Relaxed structures from a DFT study of these cases:
- solid Ru(C7H4BrO2)(acac)2 (C7H4BrO2 has SMILES O=c1ccc(Br)ccc1[O-]); molecular crystal, 2 formula units per primitive cell
- gaseous Ru(C7H4BrO2)(acac)2 (C7H4BrO2 has SMILES O=c1ccc(Br)ccc1[O-]); 2 formula units per primitive cell

They can include metastable forms, forms that only their symmetry keeps from distorting, and reference structures, such as a clean host or a free molecule. Many lattices were held, and may come from another functional.

The crystal (RuC17H18O6Br, net moment 2 μB), relaxed in rev-vdW-DF2 with the lattice free:
{"group": "P2_1", "cell": {"a": 8.331, "b": 7.789, "c": 14.104, "beta": 99.98}, "sites": [["Br", "2a", 0.3144, 0.3789, 0.4971], ["C", "2a", 0.0054, 0.3061, 0.733], ["C", "2a", 0.0282, 0.9161, 0.352], ["C", "2a", 0.0391, 0.2634, 0.0769], ["C", "2a", 0.0483, 0.636, 0.2595], ["C", "2a", 0.0999, 0.7896, 0.9939], ["C", "2a", 0.1122, 0.8683, 0.4439], ["C", "2a", 0.1349, 0.5276, 0.3285], ["C", "2a", 0.1877, 0.7151, 0.4763], ["C", "2a", 0.1984, 0.5635, 0.4246], ["C", "2a", 0.2058, 0.3055, 0.0562], ["C", "2a", 0.2599, 0.7378, 0.9895], ["C", "2a", 0.3482, 0.9087, 0.7303], ["C", "2a", 0.3578, 0.0961, 0.7074], ["C", "2a", 0.3767, 0.0246, 0.2982], ["C", "2a", 0.3953, 0.7715, 0.0726], ["C", "2a", 0.4759, 0.7991, 0.7189], ["C", "2a", 0.4776, 0.6184, 0.7248], ["H", "2a", 0.0075, 0.5792, 0.1885], ["H", "2a", 0.079, 0.8477, 0.0612], ["H", "2a", 0.118, 0.9716, 0.4972], ["H", "2a", 0.1508, 0.3966, 0.3035], ["H", "2a", 0.2011, 0.353, 0.9826], ["H", "2a", 0.2445, 0.7131, 0.5522], ["H", "2a", 0.2623, 0.1287, 0.6455], ["H", "2a", 0.2653, 0.4015, 0.1082], ["H", "2a", 0.2681, 0.0558, 0.2441], ["H", "2a", 0.2831, 0.1896, 0.0665], ["H", "2a", 0.3348, 0.1771, 0.7675], ["H", "2a", 0.3486, 0.7933, 0.1398], ["H", "2a", 0.3497, 0.0669, 0.3682], ["H", "2a", 0.3978, 0.8855, 0.3002], ["H", "2a", 0.4184, 0.3584, 0.3038], ["H", "2a", 0.4654, 0.8864, 0.0584], ["H", "2a", 0.4771, 0.1291, 0.6892], ["H", "2a", 0.4808, 0.6625, 0.0816], ["O", "2a", 0.0258, 0.5732, 0.6603], ["O", "2a", 0.0376, 0.2006, 0.1619], ["O", "2a", 0.0964, 0.3751, 0.8084], ["O", "2a", 0.2122, 0.861, 0.7561], ["O", "2a", 0.3046, 0.6552, 0.9183], ["O", "2a", 0.3603, 0.5257, 0.7456], ["Ru", "2a", 0.1641, 0.6224, 0.7907]]}

A free molecule (1 Br, 17 C, 18 H, 6 O and 1 Ru atoms, net moment 1 μB), relaxed in rev-vdW-DF2:
43
pbc="F F F"
H -4.742 -3.691 1.019
H -3.189 -2.254 4.68
H -3.362 -2.663 -0.567
H -1.402 -0.908 3.991
H 3.166 -1.459 -2.788
H 0.756 4.399 -0.031
H 0.838 0.226 -4.632
H 2.607 -0.025 -4.525
H 1.866 1.523 -4.004
H 2.544 -3.818 -0.384
H 3.653 -2.689 0.412
H 3.891 -3.098 -1.318
H 3.335 2.902 1.634
H 3.013 4.238 0.486
H 3.797 2.723 -0.066
H -2.363 3.656 -1.339
H -2.585 3.787 0.413
H -1.47 4.913 -0.422
Br -5.251 -3.937 3.774
O -1.464 -1.103 -0.433
O -0.441 -0.325 1.802
O 0.547 0.446 -2.004
O 1.343 -1.488 -0.003
O 1.687 1.229 0.399
O -1.122 1.653 -0.156
C -3.959 -3.046 1.424
C -3.033 -2.196 3.601
C -3.14 -2.441 0.48
C -1.974 -1.394 3.195
C 2.375 -1.101 -2.129
C 0.589 3.322 0
C -3.918 -2.937 2.815
C -2.049 -1.557 0.636
C -1.486 -1.092 1.904
C 1.543 -0.094 -2.636
C 2.234 -1.761 -0.894
C 1.697 2.523 0.308
C -0.737 2.883 -0.183
C 1.739 0.43 -4.033
C 3.143 -2.907 -0.539
C 3.033 3.148 0.604
C -1.843 3.882 -0.395
Ru 0.133 0.1 -0.095
